Relaxed structures from a DFT study of AlEt3 adsorbed on hydroxylated monoclinic HfO2(-111), with 2.3 terminal OH, 2.3 bridging OH and 2.3 H2O per nm²

They can include metastable forms and reference structures, such as a clean host or a free molecule. Learned potentials proposed many of the starting structures, and made any amorphous part.

A slab (AlC6H39Hf36O84), relaxed in r2SCAN+rVV10 with the first 54 atoms held:
166
Lattice="11.8704 0 0 -4.9449 11.0328 0 0 0 32" pbc="T T F"
H 5.781 0.335 5.001
H 0.175 4.016 5.002
H 6.436 7.677 5
H 2.74 1.61 5.149
H 3.403 8.965 5.148
O 3.085 2.509 5.249
H 2.27 3.106 5.204
H 9.008 5.277 5.155
O -2.521 6.178 5.25
H 8.532 6.772 5.204
O 3.746 9.864 5.249
H 2.93 10.46 5.204
O 6.57 0.337 5.549
O 7.226 7.679 5.548
O 0.965 4.016 5.55
H 7.351 2.435 5.778
H 1.745 6.111 5.779
H -3.86 9.795 5.774
O 7.866 3.129 6.224
O 2.26 6.805 6.224
O -3.345 10.486 6.223
O 10.631 0.476 6.784
O 5.026 4.154 6.785
O -0.58 7.831 6.784
O 4.208 0.469 6.934
O -1.397 4.146 6.936
O 4.867 7.824 6.936
Hf 9.511 2.274 7.338
Hf 3.906 5.952 7.338
Hf -1.699 9.63 7.337
Hf 3.778 2.548 7.42
Hf -1.828 6.225 7.42
Hf 4.438 9.903 7.42
O 8.237 0.675 7.487
O 2.632 4.353 7.487
O -2.974 8.031 7.483
Hf 6.253 0.118 7.598
O 1.75 1.951 7.561
Hf 0.649 3.796 7.598
O 8.016 5.628 7.565
Hf 6.913 7.473 7.598
O 2.41 9.307 7.561
Hf 0.501 0.396 7.899
Hf 6.766 4.074 7.9
Hf 1.161 7.751 7.899
O 5.815 2.093 8.199
O 0.21 5.771 8.199
O 6.476 9.449 8.198
O -0.583 2.231 8.48
O 5.682 5.909 8.48
O 0.077 9.586 8.479
O 8.479 3.11 8.806
O 2.873 6.789 8.806
O -2.731 10.466 8.805
O 3.747 2.861 9.453
O -1.862 6.537 9.463
O 4.406 10.223 9.457
O 6.624 0.162 9.838
O 1.015 3.858 9.844
O 7.286 7.521 9.84
O 0.199 0.294 10.026
O 6.469 3.973 10.023
O 0.866 7.65 10.023
Hf 5.47 1.992 10.356
Hf -0.151 5.677 10.356
Hf 6.126 9.352 10.357
O 4.86 7.766 10.54
O 4.203 0.415 10.573
Hf -0.266 2.304 10.642
O -1.407 4.091 10.575
Hf 6 5.977 10.613
Hf 0.391 9.656 10.623
Hf 8.514 3.485 10.816
O 4.045 5.368 10.845
Hf 2.914 7.185 10.798
O -1.56 9.041 10.829
Hf -2.703 10.85 10.802
O 9.661 1.676 10.861
Hf 8.394 0.093 11.043
Hf 2.794 3.773 11.025
Hf -2.817 7.464 11.05
O 1.771 1.818 11.368
O 8.032 5.487 11.387
O 2.42 9.171 11.392
O 7.239 1.938 11.566
O 1.63 5.633 11.591
O -3.973 9.297 11.568
O 4.498 2.89 11.931
O -1.091 6.578 11.955
O 5.126 10.177 11.953
O -0.217 2.744 12.648
O 6.042 6.429 12.62
O 0.426 10.046 12.637
O 3.253 7.261 12.919
O -2.338 10.928 12.922
O 8.863 3.568 12.955
O 8.04 0.015 13.201
O 2.442 3.688 13.175
O -3.18 7.386 13.193
Hf 1.489 1.7 13.496
Hf 7.752 5.397 13.497
Hf 2.153 9.082 13.523
O 0.185 0.154 13.576
O 6.483 3.835 13.721
Hf 2.009 5.671 13.714
Hf 7.609 1.995 13.793
Hf -3.589 9.382 13.783
O 0.916 7.508 13.858
O 5.628 1.43 13.966
Hf 4.475 3.237 13.959
O 0.065 5.101 14.041
Hf -1.119 6.929 13.987
Hf 5.152 10.608 13.98
Hf 5.006 7.21 14.111
O 6.346 8.784 14.138
Hf -0.612 10.878 14.12
Hf -1.262 3.525 14.172
O 9.648 1.63 14.443
O -1.542 8.958 14.428
O 3.98 5.34 14.463
O 3.235 1.657 14.62
O -2.386 5.356 14.589
O 3.89 8.988 14.636
O 0.4 2.482 15.164
O 6.564 6.176 15.195
O 1.044 9.998 15.212
O -3.58 10.129 15.721
H 1.564 10.663 15.689
O 7.343 1.963 15.854
H 0.906 2.892 15.873
O 1.742 5.662 15.944
H 7.075 6.641 15.875
O 5.209 3.421 16.1
H 5.549 4.331 16.105
H 6.868 10.509 16.087
O 5.894 10.838 16.084
H 10.923 0.768 16.157
H 6.034 2.839 16.174
H 0.896 6.144 16.186
O -0.557 6.938 16.194
H -0.691 4.252 16.338
H -0.307 7.861 16.336
H 8.133 1.975 16.4
H -3.037 9.709 16.393
H 8.472 7.459 16.505
H 9.424 3.977 16.589
H 2.428 5.857 16.589
C -1.499 4.218 17.09
C 8.564 7.099 17.546
Al -1.539 6.17 17.609
H 7.742 6.388 17.71
H 10.814 2.159 17.782
C -1.157 3.183 18.16
H 7.469 8.849 18.348
H 1.47 7.122 18.387
H -2.645 9.008 18.395
C -3.47 8.292 18.495
H -0.22 3.429 18.666
H 1.337 5.398 18.75
H 9.944 3.158 18.934
C 1.06 6.398 19.102
C -0.461 6.554 19.237
H -3.447 7.964 19.537
H -0.68 7.566 19.601
H -0.811 5.894 20.043
H 1.598 6.559 20.042

A slab (AlC6H39Hf36O84), relaxed in r2SCAN+rVV10 with the first 54 atoms held:
166
Lattice="11.8704 0 0 -4.9449 11.0328 0 0 0 32" pbc="T T F"
H 5.781 0.335 5.001
H 0.175 4.016 5.002
H 6.436 7.677 5
H 2.74 1.61 5.149
H 3.403 8.965 5.148
O 3.085 2.509 5.249
H 2.27 3.106 5.204
H 9.008 5.277 5.155
O -2.521 6.178 5.25
H 8.532 6.772 5.204
O 3.746 9.864 5.249
H 2.93 10.46 5.204
O 6.57 0.337 5.549
O 7.226 7.679 5.548
O 0.965 4.016 5.55
H 7.351 2.435 5.778
H 1.745 6.111 5.779
H -3.86 9.795 5.774
O 7.866 3.129 6.224
O 2.26 6.805 6.224
O -3.345 10.486 6.223
O 10.631 0.476 6.784
O 5.026 4.154 6.785
O -0.58 7.831 6.784
O 4.208 0.469 6.934
O -1.397 4.146 6.936
O 4.867 7.824 6.936
Hf 9.511 2.274 7.338
Hf 3.906 5.952 7.338
Hf -1.699 9.63 7.337
Hf 3.778 2.548 7.42
Hf -1.828 6.225 7.42
Hf 4.438 9.903 7.42
O 8.237 0.675 7.487
O 2.632 4.353 7.487
O -2.974 8.031 7.483
Hf 6.253 0.118 7.598
O 1.75 1.951 7.561
Hf 0.649 3.796 7.598
O 8.016 5.628 7.565
Hf 6.913 7.473 7.598
O 2.41 9.307 7.561
Hf 0.501 0.396 7.899
Hf 6.766 4.074 7.9
Hf 1.161 7.751 7.899
O 5.815 2.093 8.199
O 0.21 5.771 8.199
O 6.476 9.449 8.198
O -0.583 2.231 8.48
O 5.682 5.909 8.48
O 0.077 9.586 8.479
O 8.479 3.11 8.806
O 2.873 6.789 8.806
O -2.731 10.466 8.805
O 3.75 2.868 9.453
O -1.857 6.55 9.463
O 4.41 10.231 9.456
O 6.626 0.167 9.835
O 1.02 3.86 9.841
O 7.288 7.522 9.842
O 0.201 0.295 10.024
O 6.468 3.976 10.024
O 0.866 7.651 10.026
Hf 5.471 1.993 10.355
Hf -0.151 5.676 10.356
Hf 6.127 9.355 10.357
O -1.409 4.09 10.544
O 4.86 7.769 10.536
O 4.199 0.414 10.554
Hf -0.264 2.306 10.626
Hf 6 5.98 10.62
Hf 0.394 9.66 10.623
Hf 8.511 3.493 10.813
Hf 2.914 7.19 10.798
Hf -2.701 10.85 10.805
O 9.666 1.683 10.869
O 4.047 5.37 10.854
O -1.551 9.036 10.855
Hf 8.395 0.102 11.043
Hf 2.796 3.773 11.028
Hf -2.817 7.458 11.054
O 1.768 1.818 11.369
O 8.029 5.494 11.387
O 2.426 9.18 11.383
O 7.24 1.943 11.564
O 1.632 5.633 11.591
O -3.97 9.297 11.569
O 4.492 2.873 11.937
O 5.131 10.188 11.95
O -1.115 6.52 11.965
O -0.194 2.799 12.625
O 6.048 6.445 12.624
O 0.449 10.109 12.626
O 8.871 3.585 12.941
O 3.269 7.277 12.918
O -2.334 10.943 12.924
O 8.046 0.032 13.203
O 2.437 3.699 13.177
O -3.173 7.385 13.209
Hf 1.498 1.717 13.498
Hf 7.763 5.404 13.505
Hf 2.158 9.093 13.51
O 0.195 0.169 13.582
O 6.483 3.849 13.687
Hf 2.018 5.697 13.704
O 0.879 7.53 13.695
Hf 7.618 2.017 13.799
Hf -3.585 9.39 13.785
O 5.648 1.443 14.023
Hf 4.483 3.253 13.964
Hf -1.111 6.939 13.994
Hf 5.155 10.62 13.974
Hf -1.243 3.536 14.136
Hf 5.008 7.224 14.117
O 6.344 8.796 14.123
Hf -0.602 10.895 14.115
O 0.117 5.117 14.173
O 9.663 1.655 14.425
O 3.989 5.322 14.439
O -1.536 8.975 14.405
O 3.233 1.667 14.622
O -2.369 5.333 14.617
O 3.896 9.012 14.624
O 0.358 2.482 15.164
O 6.57 6.191 15.189
O 1.026 9.95 15.203
O -3.595 10.058 15.748
O 2.011 6.416 15.843
H 1.55 10.545 15.755
O 7.406 2.128 15.854
H 0.821 2.878 15.91
H 7.081 6.631 15.884
H 10.975 0.791 16.128
O 5.215 3.462 16.098
H 5.523 4.383 16.12
H 1.072 6.664 16.114
O -0.479 7.106 16.141
H 6.847 10.487 16.107
O 5.896 10.864 16.081
H 6.065 2.914 16.176
H -0.352 8.064 16.224
H 8.187 2.136 16.412
H -3.037 9.623 16.398
H -1.338 4.025 16.629
H 2.454 5.941 16.552
H 8.499 7.262 16.604
H 1.15 4.252 17.26
H 7.828 4.946 17.452
C -1.007 4.401 17.617
C 8.698 6.945 17.642
Al -1.25 6.391 17.703
H 0.55 9.022 17.943
H 0.469 2.779 17.968
C 0.388 3.873 17.956
C 7.729 5.837 18.082
H 6.671 6.132 18.068
H -3.355 7.843 18.246
H -1.728 3.948 18.311
H -1.005 9.286 18.728
H 0.701 4.215 18.945
C -0.026 8.808 18.852
H 7.944 5.519 19.105
C -0.158 7.296 19.097
H 0.849 6.862 19.179
H 0.48 9.341 19.663
H -0.61 7.134 20.084

A slab (AlC6H39Hf36O84), relaxed in r2SCAN+rVV10 with the first 54 atoms held:
166
Lattice="11.8704 0 0 -4.9449 11.0328 0 0 0 32" pbc="T T F"
H 5.781 0.335 5.001
H 0.175 4.016 5.002
H 6.436 7.677 5
H 2.74 1.61 5.149
H 3.403 8.965 5.148
O 3.085 2.509 5.249
H 2.27 3.106 5.204
H 9.008 5.277 5.155
O -2.521 6.178 5.25
H 8.532 6.772 5.204
O 3.746 9.864 5.249
H 2.93 10.46 5.204
O 6.57 0.337 5.549
O 7.226 7.679 5.548
O 0.965 4.016 5.55
H 7.351 2.435 5.778
H 1.745 6.111 5.779
H -3.86 9.795 5.774
O 7.866 3.129 6.224
O 2.26 6.805 6.224
O -3.345 10.486 6.223
O 10.631 0.476 6.784
O 5.026 4.154 6.785
O -0.58 7.831 6.784
O 4.208 0.469 6.934
O -1.397 4.146 6.936
O 4.867 7.824 6.936
Hf 9.511 2.274 7.338
Hf 3.906 5.952 7.338
Hf -1.699 9.63 7.337
Hf 3.778 2.548 7.42
Hf -1.828 6.225 7.42
Hf 4.438 9.903 7.42
O 8.237 0.675 7.487
O 2.632 4.353 7.487
O -2.974 8.031 7.483
Hf 6.253 0.118 7.598
O 1.75 1.951 7.561
Hf 0.649 3.796 7.598
O 8.016 5.628 7.565
Hf 6.913 7.473 7.598
O 2.41 9.307 7.561
Hf 0.501 0.396 7.899
Hf 6.766 4.074 7.9
Hf 1.161 7.751 7.899
O 5.815 2.093 8.199
O 0.21 5.771 8.199
O 6.476 9.449 8.198
O -0.583 2.231 8.48
O 5.682 5.909 8.48
O 0.077 9.586 8.479
O 8.479 3.11 8.806
O 2.873 6.789 8.806
O -2.731 10.466 8.805
O 3.741 2.848 9.463
O -1.868 6.532 9.456
O 4.402 10.203 9.457
O 6.619 0.175 9.848
O 1.016 3.836 9.84
O 7.28 7.517 9.837
O 0.204 0.291 10.022
O 6.473 3.968 10.023
O 0.86 7.651 10.023
Hf 5.452 1.998 10.363
Hf -0.141 5.676 10.358
Hf 6.128 9.346 10.359
O 4.202 0.413 10.597
Hf -0.265 2.292 10.613
O -1.401 4.092 10.583
Hf 6 5.972 10.62
O 4.867 7.768 10.599
Hf 0.392 9.656 10.639
O 9.64 1.685 10.818
Hf 8.517 3.5 10.799
O 4.046 5.358 10.815
Hf 2.903 7.162 10.806
O -1.56 9.037 10.83
Hf -2.699 10.836 10.816
Hf 8.4 0.092 11.03
Hf 2.79 3.781 11.047
Hf -2.817 7.454 11.041
O 1.769 1.804 11.393
O 8.032 5.487 11.395
O 2.43 9.163 11.378
O 7.232 1.946 11.598
O 1.63 5.616 11.559
O -3.976 9.292 11.572
O -1.11 6.58 11.936
O 5.171 10.268 11.938
O 4.522 2.911 11.958
O -0.26 2.654 12.625
O 6.021 6.326 12.634
O 0.422 10.039 12.657
O 8.838 3.559 12.925
O 3.242 7.221 12.933
O -2.365 10.897 12.959
O 2.425 3.695 13.18
O -3.178 7.355 13.195
O 3.099 11.029 13.182
Hf 1.476 1.706 13.504
Hf 7.747 5.388 13.531
Hf 2.146 9.042 13.502
Hf 7.603 1.976 13.726
O 0.225 0.149 13.828
Hf 1.993 5.652 13.799
O 0.883 7.482 13.767
Hf -3.606 9.33 13.808
O 6.514 3.815 13.898
O 0.005 5.085 13.919
O 6.275 8.775 13.924
O 5.658 1.405 14.029
Hf 4.476 3.243 14.005
Hf -1.134 6.908 13.973
Hf 5.133 10.577 13.974
Hf -1.273 3.514 14.099
Hf 4.997 7.183 14.105
Hf -0.616 10.858 14.177
O 9.581 1.637 14.494
O 4.042 5.304 14.467
O -1.567 8.965 14.463
O 3.22 1.665 14.565
O 9.483 5.298 14.641
O 3.883 8.98 14.632
O 0.365 2.628 15.194
O 6.656 6.337 15.199
O 1.081 9.861 15.177
H 0.881 3.291 15.68
H 7.171 7.016 15.664
O 1.674 5.526 15.837
H 1.597 10.358 15.819
O -3.914 9.167 15.858
O 7.322 1.93 15.958
O -0.438 6.964 16.122
O 5.821 10.637 16.143
H 6.476 2.406 16.196
O 4.976 3.204 16.198
H 0.393 6.377 16.173
H -0.114 7.87 16.232
H 6.647 10.051 16.194
H 4.774 0.413 16.339
H 11.097 0.507 16.256
H 5.236 4.119 16.379
H -3.13 9.191 16.415
H 2.413 5.494 16.452
H 2.992 0.426 16.572
H 8.004 2.142 16.603
C 3.96 0.459 17.086
H 1.998 3.428 17.521
H -0.963 9.346 17.62
Al 4.305 2.337 17.746
H 7.086 3.95 17.911
H 3.724 5.359 17.941
C -0.831 10.337 18.072
C 2.749 3.417 18.323
H 0.151 10.345 18.551
H 6.577 1.538 18.69
C 3.108 4.861 18.706
C 5.913 2.382 18.932
C 6.728 3.686 18.916
H 2.235 5.501 18.877
H -1.57 10.415 18.874
H 2.24 2.944 19.172
H 6.129 4.538 19.248
H 7.614 3.655 19.56
H 3.706 4.888 19.619
H 5.6 2.183 19.965

A slab (AlC6H39Hf36O84), relaxed in r2SCAN+rVV10 with the first 54 atoms held:
166
Lattice="11.8704 0 0 -4.9449 11.0328 0 0 0 32" pbc="T T F"
H 5.781 0.335 5.001
H 0.175 4.016 5.002
H 6.436 7.677 5
H 2.74 1.61 5.149
H 3.403 8.965 5.148
O 3.085 2.509 5.249
H 2.27 3.106 5.204
H 9.008 5.277 5.155
O -2.521 6.178 5.25
H 8.532 6.772 5.204
O 3.746 9.864 5.249
H 2.93 10.46 5.204
O 6.57 0.337 5.549
O 7.226 7.679 5.548
O 0.965 4.016 5.55
H 7.351 2.435 5.778
H 1.745 6.111 5.779
H -3.86 9.795 5.774
O 7.866 3.129 6.224
O 2.26 6.805 6.224
O -3.345 10.486 6.223
O 10.631 0.476 6.784
O 5.026 4.154 6.785
O -0.58 7.831 6.784
O 4.208 0.469 6.934
O -1.397 4.146 6.936
O 4.867 7.824 6.936
Hf 9.511 2.274 7.338
Hf 3.906 5.952 7.338
Hf -1.699 9.63 7.337
Hf 3.778 2.548 7.42
Hf -1.828 6.225 7.42
Hf 4.438 9.903 7.42
O 8.237 0.675 7.487
O 2.632 4.353 7.487
O -2.974 8.031 7.483
Hf 6.253 0.118 7.598
O 1.75 1.951 7.561
Hf 0.649 3.796 7.598
O 8.016 5.628 7.565
Hf 6.913 7.473 7.598
O 2.41 9.307 7.561
Hf 0.501 0.396 7.899
Hf 6.766 4.074 7.9
Hf 1.161 7.751 7.899
O 5.815 2.093 8.199
O 0.21 5.771 8.199
O 6.476 9.449 8.198
O -0.583 2.231 8.48
O 5.682 5.909 8.48
O 0.077 9.586 8.479
O 8.479 3.11 8.806
O 2.873 6.789 8.806
O -2.731 10.466 8.805
O 3.746 2.862 9.453
O -1.86 6.543 9.464
O 4.409 10.225 9.457
O 6.624 0.164 9.837
O 1.018 3.857 9.841
O 7.287 7.521 9.842
O 0.201 0.295 10.025
O 6.469 3.974 10.023
O 0.865 7.649 10.024
Hf 5.469 1.993 10.356
Hf -0.151 5.677 10.357
Hf 6.127 9.352 10.359
O 4.861 7.767 10.543
O 4.201 0.416 10.569
Hf -0.264 2.304 10.628
O -1.408 4.091 10.561
Hf 6.001 5.978 10.616
Hf 0.392 9.656 10.623
Hf 8.512 3.49 10.813
O 4.046 5.368 10.846
Hf 2.913 7.184 10.8
O -1.558 9.039 10.84
Hf -2.703 10.85 10.805
O 9.663 1.679 10.863
Hf 8.395 0.096 11.042
Hf 2.794 3.774 11.028
Hf -2.816 7.46 11.055
O 1.767 1.819 11.377
O 8.031 5.49 11.388
O 2.424 9.172 11.385
O 7.239 1.94 11.564
O 1.631 5.63 11.591
O -3.972 9.297 11.572
O 4.497 2.892 11.933
O -1.101 6.553 11.961
O 5.131 10.185 11.953
O -0.207 2.77 12.631
O 6.048 6.428 12.623
O 0.433 10.066 12.63
O 8.861 3.578 12.944
O 3.262 7.264 12.919
O -2.345 10.94 12.925
O 8.039 0.016 13.197
O 2.438 3.693 13.181
O -3.177 7.379 13.207
Hf 1.487 1.712 13.508
Hf 7.759 5.399 13.508
Hf 2.155 9.085 13.514
O 0.186 0.17 13.595
O 6.488 3.837 13.726
Hf 2.015 5.68 13.718
Hf 7.607 1.996 13.792
O 0.905 7.515 13.79
Hf -3.587 9.386 13.787
O 5.626 1.433 13.963
Hf 4.477 3.243 13.963
Hf -1.116 6.93 13.997
Hf 5.149 10.612 13.98
Hf -1.257 3.527 14.132
O 0.08 5.107 14.088
Hf 5.015 7.213 14.114
O 6.343 8.793 14.125
Hf -0.612 10.884 14.113
O 9.65 1.64 14.418
O -1.541 8.968 14.404
O 3.992 5.336 14.453
O 3.229 1.663 14.624
O -2.374 5.334 14.623
O 3.889 8.992 14.636
O 0.353 2.519 15.19
O 6.573 6.188 15.194
O 1.032 9.98 15.207
O -3.589 10.091 15.736
H 1.553 10.627 15.707
O 7.336 1.932 15.846
H 0.853 2.998 15.86
O 1.803 5.832 15.935
H 7.102 6.619 15.887
O 5.211 3.4 16.101
H 5.551 4.309 16.128
O -0.481 7.07 16.146
H 6.851 10.494 16.103
O 5.888 10.847 16.087
H 10.941 0.774 16.163
H 6.034 2.813 16.168
H 0.94 6.298 16.167
H -0.208 7.999 16.195
H 8.117 1.975 16.405
H -3.037 9.67 16.399
H 9.468 3.806 16.46
H -3.298 7.428 16.47
H 2.485 6.05 16.575
H 0.008 4.393 17.26
H 10.214 2.53 17.459
C 9.884 3.578 17.454
H 8.016 6.089 17.479
C 8.614 7.012 17.492
Al -1.327 6.532 17.747
C -0.898 4.575 17.856
H 1.555 7.915 17.984
H 9.02 3.641 18.122
H 6.986 8.329 18.219
C 8.004 8.016 18.477
H -3.264 8.926 18.554
H -0.588 4.351 18.886
C 1.199 7.502 18.937
H 1.518 6.454 18.977
H -0.6 8.694 19.001
C -0.327 7.631 19.068
H 7.967 7.598 19.486
H 1.753 8.029 19.721
H -0.621 7.337 20.084

A slab (AlC6H39Hf36O84), relaxed in r2SCAN+rVV10 with the first 54 atoms held:
166
Lattice="11.8704 0 0 -4.9449 11.0328 0 0 0 32" pbc="T T F"
H 5.781 0.335 5.001
H 0.175 4.016 5.002
H 6.436 7.677 5
H 2.74 1.61 5.149
H 3.403 8.965 5.148
O 3.085 2.509 5.249
H 2.27 3.106 5.204
H 9.008 5.277 5.155
O -2.521 6.178 5.25
H 8.532 6.772 5.204
O 3.746 9.864 5.249
H 2.93 10.46 5.204
O 6.57 0.337 5.549
O 7.226 7.679 5.548
O 0.965 4.016 5.55
H 7.351 2.435 5.778
H 1.745 6.111 5.779
H -3.86 9.795 5.774
O 7.866 3.129 6.224
O 2.26 6.805 6.224
O -3.345 10.486 6.223
O 10.631 0.476 6.784
O 5.026 4.154 6.785
O -0.58 7.831 6.784
O 4.208 0.469 6.934
O -1.397 4.146 6.936
O 4.867 7.824 6.936
Hf 9.511 2.274 7.338
Hf 3.906 5.952 7.338
Hf -1.699 9.63 7.337
Hf 3.778 2.548 7.42
Hf -1.828 6.225 7.42
Hf 4.438 9.903 7.42
O 8.237 0.675 7.487
O 2.632 4.353 7.487
O -2.974 8.031 7.483
Hf 6.253 0.118 7.598
O 1.75 1.951 7.561
Hf 0.649 3.796 7.598
O 8.016 5.628 7.565
Hf 6.913 7.473 7.598
O 2.41 9.307 7.561
Hf 0.501 0.396 7.899
Hf 6.766 4.074 7.9
Hf 1.161 7.751 7.899
O 5.815 2.093 8.199
O 0.21 5.771 8.199
O 6.476 9.449 8.198
O -0.583 2.231 8.48
O 5.682 5.909 8.48
O 0.077 9.586 8.479
O 8.479 3.11 8.806
O 2.873 6.789 8.806
O -2.731 10.466 8.805
O 3.733 2.84 9.459
O -1.868 6.524 9.453
O 4.393 10.184 9.455
O 6.621 0.145 9.841
O 1.015 3.838 9.839
O 7.266 7.516 9.844
O 0.209 0.299 10.02
O 6.467 3.973 10.024
O 0.869 7.642 10.021
Hf 5.464 1.989 10.351
Hf -0.145 5.674 10.358
Hf 6.123 9.346 10.357
O 4.212 0.411 10.614
Hf -0.267 2.294 10.614
O -1.402 4.093 10.6
Hf 0.397 9.633 10.612
Hf 5.993 5.977 10.666
O 4.868 7.763 10.651
O 9.644 1.683 10.804
Hf 8.505 3.491 10.797
O 4.038 5.349 10.8
Hf 2.913 7.136 10.827
O -1.567 9.045 10.795
Hf -2.702 10.844 10.806
Hf 8.397 0.099 11.027
Hf 2.786 3.777 11.038
Hf -2.821 7.468 11.027
O 1.78 1.815 11.409
O 8.027 5.492 11.385
O 2.448 9.119 11.42
O 7.231 1.942 11.559
O 1.627 5.611 11.581
O -3.98 9.302 11.559
O 4.524 2.929 11.926
O -1.091 6.62 11.92
O 5.177 10.29 11.92
O -0.243 2.658 12.621
O 0.405 9.952 12.62
O 5.963 6.253 12.709
O 8.821 3.534 12.918
O -2.381 10.887 12.937
O 3.262 7.121 13.059
O 8.03 0.007 13.151
O 2.492 3.707 13.212
O -3.169 7.368 13.158
Hf 1.47 1.702 13.523
Hf 7.733 5.367 13.498
Hf 2.136 9.034 13.523
O 0.217 0.168 13.775
O 5.604 1.361 13.828
Hf 7.593 1.952 13.776
O -0.011 5.091 13.828
Hf 1.946 5.625 13.843
Hf -3.618 9.333 13.807
O 6.516 3.766 13.945
O 0.888 7.481 13.872
O 6.266 8.807 13.935
Hf 5.123 10.62 13.943
Hf 4.507 3.159 13.951
Hf -1.158 6.905 13.953
Hf -1.29 3.511 14.077
Hf -0.62 10.816 14.076
Hf 5.018 7.253 14.285
O 9.61 1.647 14.477
O -1.571 8.951 14.462
O 3.215 1.594 14.64
O 9.491 5.293 14.61
O 3.878 9.059 14.572
O 4.157 5.148 14.814
O 6.828 6.414 15.058
O 0.369 2.669 15.184
O 1.043 10.001 15.184
H 0.863 3.38 15.632
H 1.568 10.709 15.603
O 7.208 1.582 15.829
O 1.526 5.354 15.832
O -3.84 9.513 15.848
H 7.177 6.471 15.952
O 5.064 2.862 16.148
O -0.528 6.901 16.142
O 5.795 10.721 16.121
H 10.963 0.624 16.225
H 5.977 2.353 16.161
H 0.269 6.274 16.18
H 6.687 10.233 16.183
H -0.156 7.784 16.275
H 7.958 1.667 16.425
H 5.307 8.202 16.404
H -3.099 9.339 16.43
H 2.217 5.339 16.504
H 2.517 7.846 16.471
H 4.393 2.3 16.551
H 7.263 4.41 16.589
Al 4.785 5.242 16.612
C 4.662 7.382 16.77
C 3.314 7.99 17.205
C 6.619 4.829 17.374
H 3.392 9.067 17.371
H 2.814 3.754 17.565
H 7.612 6.821 17.585
H 5.229 7.151 17.686
C 3.399 4.604 17.95
H 6.462 3.991 18.062
C 7.405 5.899 18.15
H 2.97 7.534 18.135
H 2.642 5.352 18.221
H 8.378 5.541 18.497
H 6.851 6.232 19.033
H 4.709 3.299 19.128
C 4.053 4.161 19.271
H 4.672 4.953 19.702
H 3.311 3.882 20.025
